Relaxed structures from a DFT study of the etch step (*O)2SiF2 + HF(g) + NH3(g) → (*O)SiF3 + *OH + NH3(g) (HF breaking the Si-O back bond, with NH3 as the proton's relay) on amorphous SiO2 with 4.1 F per nm²

They can include metastable forms, forms that only their symmetry keeps from distorting, and reference structures, such as a clean host or a free molecule. Many lattices were held, and may come from another functional. Learned potentials proposed many of the starting structures, and made any amorphous part.

A slab (7 F, 7 H, 54 O and 29 Si atoms), relaxed in r2SCAN+rVV10 with the first 34 atoms held:
97
Lattice="12.0481 0 0 -0.1842 12.0409 0 0 0 27.5" pbc="T T F"
H 6.495 8.504 6
H 1.397 2.37 6.221
H 5.891 4.253 6.189
H 11.44 11.547 6.235
O 0.269 11.591 6.618
O 0.771 2.226 6.933
O 8.161 3.645 7.092
H 10.633 4.226 7.212
Si 6.606 3.958 7.436
Si 6.571 8.685 7.449
Si 0.771 0.764 7.654
O 7.192 10.182 7.743
H 2.94 4.14 7.884
Si 9.444 3.98 8.027
O 5.941 2.668 8.148
O 7.549 7.546 8.092
O 5.076 8.57 8.086
O 2.237 0.405 8.21
O 6.488 5.182 8.481
O 9.145 0.083 8.704
O 11.695 0.874 8.784
O 9.067 5.368 8.81
O 3.884 10.753 8.875
O 9.703 2.679 8.951
Si 7.654 6.183 8.968
Si 7.948 10.878 9
Si 3.326 0.06 9.347
Si 10.2 1.178 9.301
Si 4.285 9.267 9.312
O 8.806 9.659 9.647
O 2.968 8.441 9.835
O 6.863 11.426 10.101
O 5.329 9.28 10.562
O 2.308 11.819 10.685
Si 3.016 4.294 9.33
O 2.995 5.888 9.478
O 4.471 1.165 9.662
Si 5.361 2.516 9.661
O 4.389 3.752 9.991
O 1.814 3.565 10.143
O 7.286 6.451 10.506
Si 2.839 7.026 10.583
O 6.547 2.621 10.779
O 10.356 1.109 10.904
Si 9.175 9.46 11.224
O 1.386 6.793 11.284
O 10.654 9.998 11.528
O 11.743 3.298 11.554
O 4.116 7.04 11.594
Si 1.317 3.307 11.666
O 9.008 7.932 11.68
Si 7.113 11.5 11.711
O 9.061 3.217 11.761
Si 10.472 2.378 11.908
Si 4.99 8.386 11.924
O 7.993 0.876 12.037
Si 7.627 2.445 11.968
Si 7.672 7.047 11.957
Si 1.994 0.271 12.138
O 8.134 10.333 12.1
O 1.943 1.906 12.222
O 0.318 11.776 12.366
O 6.418 7.923 12.524
O 1.733 4.574 12.621
Si 1.183 6.108 12.748
O 5.862 11.416 12.744
H 8.619 5.216 12.813
Si 11.394 10.586 12.836
O 4.046 9.266 12.895
O 7.973 5.895 13.042
O 2.749 11.602 13.251
O 10.713 1.859 13.408
O 11.731 6.058 13.413
O 0.181 9.334 13.43
O 7.15 2.84 13.465
O 1.942 7.187 13.71
O 10.345 11.272 13.883
Si 3.377 10.282 13.965
Si 1.153 8.459 14.391
Si 5.891 11.452 14.388
Si 10.264 0.725 14.464
F 8.756 8.48 14.46
Si 7.391 1.968 14.82
O 6.178 0.914 14.948
O 8.743 1.078 14.86
O 2.294 9.488 14.88
F 7.116 10.606 14.892
O 4.541 10.799 14.948
Si 11.492 6.328 15.017
O 9.926 6.357 15.363
O 0.162 7.727 15.461
Si 8.781 7.448 15.643
F 11.151 0.883 15.751
F 0.089 5.131 15.805
F 7.385 6.775 15.806
F 7.381 2.965 16.024
F 9.099 8.237 16.958

A slab (7 F, 7 H, 54 O and 29 Si atoms), relaxed in r2SCAN+rVV10 with the first 34 atoms held:
97
Lattice="12.0481 0 0 -0.1842 12.0409 0 0 0 27.5" pbc="T T F"
H 6.495 8.504 6
H 1.397 2.37 6.221
H 5.891 4.253 6.189
H 11.44 11.547 6.235
O 0.269 11.591 6.618
O 0.771 2.226 6.933
O 8.161 3.645 7.092
H 10.633 4.226 7.212
Si 6.606 3.958 7.436
Si 6.571 8.685 7.449
Si 0.771 0.764 7.654
O 7.192 10.182 7.743
H 2.94 4.14 7.884
Si 9.444 3.98 8.027
O 5.941 2.668 8.148
O 7.549 7.546 8.092
O 5.076 8.57 8.086
O 2.237 0.405 8.21
O 6.488 5.182 8.481
O 9.145 0.083 8.704
O 11.695 0.874 8.784
O 9.067 5.368 8.81
O 3.884 10.753 8.875
O 9.703 2.679 8.951
Si 7.654 6.183 8.968
Si 7.948 10.878 9
Si 3.326 0.06 9.347
Si 10.2 1.178 9.301
Si 4.285 9.267 9.312
O 8.806 9.659 9.647
O 2.968 8.441 9.835
O 6.863 11.426 10.101
O 5.329 9.28 10.562
O 2.308 11.819 10.685
Si 3.018 4.296 9.329
O 2.995 5.89 9.476
O 4.468 1.167 9.661
Si 5.359 2.518 9.658
O 4.392 3.757 9.99
O 1.821 3.564 10.141
O 7.275 6.462 10.506
Si 2.832 7.027 10.581
O 6.541 2.621 10.777
O 10.357 1.091 10.903
Si 9.172 9.461 11.227
O 1.379 6.796 11.28
O 11.749 3.288 11.534
O 10.651 9.996 11.536
O 4.108 7.041 11.596
O 9.067 3.192 11.704
Si 1.318 3.308 11.662
O 9.003 7.935 11.698
Si 7.105 11.499 11.71
Si 10.472 2.378 11.891
Si 7.64 2.457 11.948
Si 4.979 8.39 11.923
Si 7.67 7.051 11.958
Si 1.991 0.275 12.136
O 7.96 0.879 12.069
O 8.132 10.338 12.1
O 1.947 1.909 12.222
O 0.314 11.781 12.366
O 6.402 7.919 12.524
O 1.729 4.579 12.617
Si 1.176 6.113 12.746
O 5.844 11.393 12.728
Si 11.388 10.596 12.842
O 4.035 9.268 12.897
O 8.088 5.912 13.018
O 2.743 11.606 13.253
O 10.71 1.873 13.398
O 7.171 2.903 13.446
H 7.424 5.352 13.433
O 11.731 6.066 13.418
O 0.173 9.348 13.446
O 1.939 7.197 13.702
O 10.336 11.29 13.883
Si 3.372 10.287 13.966
Si 1.15 8.463 14.394
Si 5.882 11.467 14.369
Si 10.259 0.748 14.458
F 8.725 8.464 14.513
Si 7.388 1.996 14.791
O 6.169 0.946 14.885
O 8.74 1.116 14.86
O 2.294 9.491 14.886
F 7.116 10.645 14.891
O 4.54 10.812 14.945
Si 11.497 6.325 15.021
O 9.94 6.349 15.401
O 0.168 7.725 15.466
Si 8.735 7.372 15.64
F 11.146 0.906 15.745
F 7.366 6.612 15.668
F 0.104 5.127 15.802
F 7.338 2.993 15.998
F 8.897 8.104 17.014

A slab (7 F, 7 H, 54 O and 29 Si atoms), relaxed in r2SCAN+rVV10 with the first 34 atoms held:
97
Lattice="12.0481 0 0 -0.1842 12.0409 0 0 0 27.5" pbc="T T F"
H 6.495 8.504 6
H 1.397 2.37 6.221
H 5.891 4.253 6.189
H 11.44 11.547 6.235
O 0.269 11.591 6.618
O 0.771 2.226 6.933
O 8.161 3.645 7.092
H 10.633 4.226 7.212
Si 6.606 3.958 7.436
Si 6.571 8.685 7.449
Si 0.771 0.764 7.654
O 7.192 10.182 7.743
H 2.94 4.14 7.884
Si 9.444 3.98 8.027
O 5.941 2.668 8.148
O 7.549 7.546 8.092
O 5.076 8.57 8.086
O 2.237 0.405 8.21
O 6.488 5.182 8.481
O 9.145 0.083 8.704
O 11.695 0.874 8.784
O 9.067 5.368 8.81
O 3.884 10.753 8.875
O 9.703 2.679 8.951
Si 7.654 6.183 8.968
Si 7.948 10.878 9
Si 3.326 0.06 9.347
Si 10.2 1.178 9.301
Si 4.285 9.267 9.312
O 8.806 9.659 9.647
O 2.968 8.441 9.835
O 6.863 11.426 10.101
O 5.329 9.28 10.562
O 2.308 11.819 10.685
Si 3.007 4.297 9.331
O 2.99 5.891 9.473
O 4.47 1.164 9.66
Si 5.356 2.518 9.66
O 4.379 3.75 9.99
O 1.8 3.585 10.151
O 7.295 6.483 10.498
Si 2.84 7.027 10.582
O 6.537 2.621 10.783
O 10.34 1.116 10.905
Si 9.18 9.469 11.225
O 1.389 6.804 11.287
O 10.657 10.021 11.513
O 11.724 3.299 11.557
O 4.124 7.031 11.585
Si 1.299 3.32 11.673
O 9.009 7.954 11.734
Si 7.108 11.494 11.708
O 9.034 3.211 11.788
Si 10.454 2.378 11.92
Si 4.991 8.379 11.921
O 7.976 0.87 12.048
Si 7.599 2.436 11.986
Si 7.677 7.046 11.962
Si 2.002 0.287 12.137
O 8.141 10.34 12.101
O 1.945 1.922 12.217
O 0.321 11.803 12.367
O 6.416 7.912 12.534
O 1.695 4.589 12.636
H 8.586 5.138 12.654
O 5.855 11.378 12.732
Si 1.167 6.132 12.755
Si 11.4 10.608 12.822
O 4.024 9.257 12.874
O 8 5.837 12.976
O 2.765 11.618 13.248
O 10.711 1.847 13.41
O 11.708 6.127 13.406
O 0.202 9.354 13.388
O 7.084 2.803 13.477
O 1.937 7.202 13.72
Si 3.38 10.283 13.95
O 10.345 11.273 13.88
Si 1.154 8.49 14.377
Si 5.909 11.388 14.376
Si 10.255 0.726 14.471
Si 7.358 1.93 14.828
F 9.189 4.104 14.838
F 7.147 10.539 14.847
O 6.181 0.84 14.949
O 8.734 1.081 14.87
O 2.29 9.514 14.874
O 4.561 10.74 14.94
Si 11.456 6.427 15.004
O 9.888 6.506 15.35
O 0.147 7.803 15.453
F 7.392 5.807 15.704
F 11.137 0.874 15.762
F 0.03 5.217 15.806
Si 8.872 5.335 15.782
F 7.24 2.881 16.07
F 9.16 4.878 17.251

A slab (7 F, 7 H, 54 O and 29 Si atoms), relaxed in r2SCAN+rVV10 with the first 34 atoms held:
97
Lattice="12.0481 0 0 -0.1842 12.0409 0 0 0 27.5" pbc="T T F"
H 6.495 8.504 6
H 1.397 2.37 6.221
H 5.891 4.253 6.189
H 11.44 11.547 6.236
O 0.269 11.59 6.618
O 0.771 2.226 6.933
O 8.161 3.645 7.092
H 10.634 4.226 7.212
Si 6.606 3.958 7.436
Si 6.571 8.685 7.449
Si 0.771 0.764 7.654
O 7.192 10.182 7.744
H 2.94 4.14 7.884
Si 9.444 3.98 8.027
O 5.941 2.668 8.148
O 7.549 7.546 8.092
O 5.076 8.57 8.086
O 2.237 0.405 8.21
O 6.488 5.182 8.481
O 9.145 0.083 8.704
O 11.695 0.874 8.784
O 9.067 5.368 8.81
O 3.884 10.753 8.875
O 9.703 2.679 8.951
Si 7.654 6.183 8.968
Si 7.948 10.878 9
Si 3.326 0.06 9.346
Si 10.2 1.178 9.301
Si 4.285 9.267 9.312
O 8.806 9.659 9.647
O 2.968 8.441 9.835
O 6.863 11.426 10.101
O 5.329 9.28 10.562
O 2.308 11.819 10.685
Si 3.015 4.293 9.329
O 2.994 5.887 9.475
O 4.471 1.165 9.662
Si 5.36 2.517 9.661
O 4.388 3.752 9.992
O 1.813 3.563 10.14
O 7.295 6.459 10.506
Si 2.838 7.026 10.58
O 6.546 2.623 10.78
O 10.355 1.111 10.904
Si 9.171 9.463 11.226
O 1.385 6.794 11.28
O 10.65 10.005 11.525
O 11.744 3.299 11.554
O 4.113 7.038 11.593
Si 1.318 3.307 11.664
O 9.007 7.939 11.702
Si 7.11 11.503 11.711
O 9.06 3.219 11.759
Si 10.472 2.381 11.907
Si 4.988 8.384 11.923
O 7.991 0.878 12.037
Si 7.626 2.447 11.968
Si 7.672 7.046 11.964
Si 1.994 0.272 12.137
O 8.13 10.336 12.101
O 1.945 1.907 12.221
O 0.315 11.782 12.364
O 6.412 7.916 12.524
O 1.74 4.574 12.616
Si 1.185 6.107 12.743
O 5.857 11.421 12.741
H 8.601 5.193 12.789
Si 11.392 10.592 12.832
O 4.043 9.265 12.894
O 7.969 5.879 13.034
O 2.745 11.601 13.252
O 10.709 1.862 13.408
O 11.733 6.052 13.402
O 0.179 9.338 13.424
O 7.15 2.844 13.464
O 1.937 7.189 13.708
O 10.342 11.275 13.882
Si 3.374 10.28 13.964
Si 1.146 8.46 14.386
Si 5.887 11.457 14.386
Si 10.26 0.729 14.463
F 8.51 8.325 14.556
Si 7.387 1.97 14.82
O 6.172 0.919 14.945
O 8.739 1.081 14.861
O 2.289 9.487 14.879
F 7.118 10.619 14.888
O 4.54 10.797 14.946
Si 11.495 6.319 15.006
O 9.931 6.304 15.343
O 0.146 7.728 15.448
F 11.15 0.888 15.748
Si 8.697 7.264 15.696
F 0.118 5.136 15.795
F 7.391 6.438 15.896
F 7.376 2.966 16.026
F 8.994 8.044 17.022

A slab (7 F, 7 H, 54 O and 29 Si atoms), relaxed in r2SCAN+rVV10 with the first 34 atoms held:
97
Lattice="12.0481 0 0 -0.1842 12.0409 0 0 0 27.5" pbc="T T F"
H 6.495 8.504 6
H 1.397 2.37 6.221
H 5.891 4.253 6.189
H 11.44 11.547 6.235
O 0.269 11.591 6.618
O 0.771 2.226 6.933
O 8.161 3.645 7.092
H 10.633 4.226 7.212
Si 6.606 3.958 7.436
Si 6.571 8.685 7.449
Si 0.771 0.764 7.654
O 7.192 10.182 7.743
H 2.94 4.14 7.884
Si 9.444 3.98 8.027
O 5.941 2.668 8.148
O 7.549 7.546 8.092
O 5.076 8.57 8.086
O 2.237 0.405 8.21
O 6.488 5.182 8.481
O 9.145 0.083 8.704
O 11.695 0.874 8.784
O 9.067 5.368 8.81
O 3.884 10.753 8.875
O 9.703 2.679 8.951
Si 7.654 6.183 8.968
Si 7.948 10.878 9
Si 3.326 0.06 9.347
Si 10.2 1.178 9.301
Si 4.285 9.267 9.312
O 8.806 9.659 9.647
O 2.968 8.441 9.835
O 6.863 11.426 10.101
O 5.329 9.28 10.562
O 2.308 11.819 10.685
Si 3.012 4.299 9.332
O 2.998 5.894 9.474
O 4.471 1.166 9.662
Si 5.363 2.518 9.669
O 4.386 3.754 9.988
O 1.809 3.593 10.16
O 7.274 6.461 10.509
Si 2.838 7.026 10.585
O 6.522 2.623 10.821
O 10.336 1.079 10.902
Si 9.19 9.45 11.219
O 1.395 6.803 11.296
O 11.724 3.268 11.537
O 10.685 9.95 11.508
O 4.122 7.038 11.591
O 9.048 3.177 11.744
Si 1.291 3.318 11.674
O 8.975 7.933 11.719
Si 7.116 11.479 11.706
Si 10.453 2.354 11.905
Si 7.614 7.089 11.95
Si 4.946 8.414 11.918
Si 7.619 2.442 12.003
Si 1.997 0.288 12.135
O 7.94 0.862 12.082
O 8.183 10.354 12.096
O 1.941 1.921 12.221
O 0.319 11.784 12.341
O 6.386 8.004 12.521
O 1.658 4.584 12.651
O 5.861 11.296 12.716
Si 1.154 6.136 12.764
O 3.953 9.277 12.849
Si 11.433 10.563 12.802
O 7.787 5.913 13.04
O 2.744 11.634 13.272
O 10.707 1.818 13.398
O 11.681 6.181 13.357
O 0.268 9.332 13.364
O 7.205 2.817 13.534
O 1.958 7.175 13.735
O 10.381 11.217 13.871
Si 3.36 10.295 13.961
Si 1.19 8.469 14.389
Si 5.925 11.334 14.356
Si 10.298 0.675 14.454
Si 7.331 5.775 14.574
O 9.716 7.381 14.609
F 5.938 5.061 14.672
Si 7.416 1.865 14.847
Si 11.165 6.706 14.821
F 7.147 10.471 14.848
O 6.216 0.796 14.888
O 8.781 0.998 14.889
O 2.303 9.508 14.907
O 4.567 10.72 14.932
F 8.408 4.945 15.346
F 7.13 7.156 15.302
H 9.374 7.979 15.28
O 0.159 7.802 15.45
F 11.21 0.829 15.724
F 11.12 5.481 15.801
F 7.307 2.74 16.137
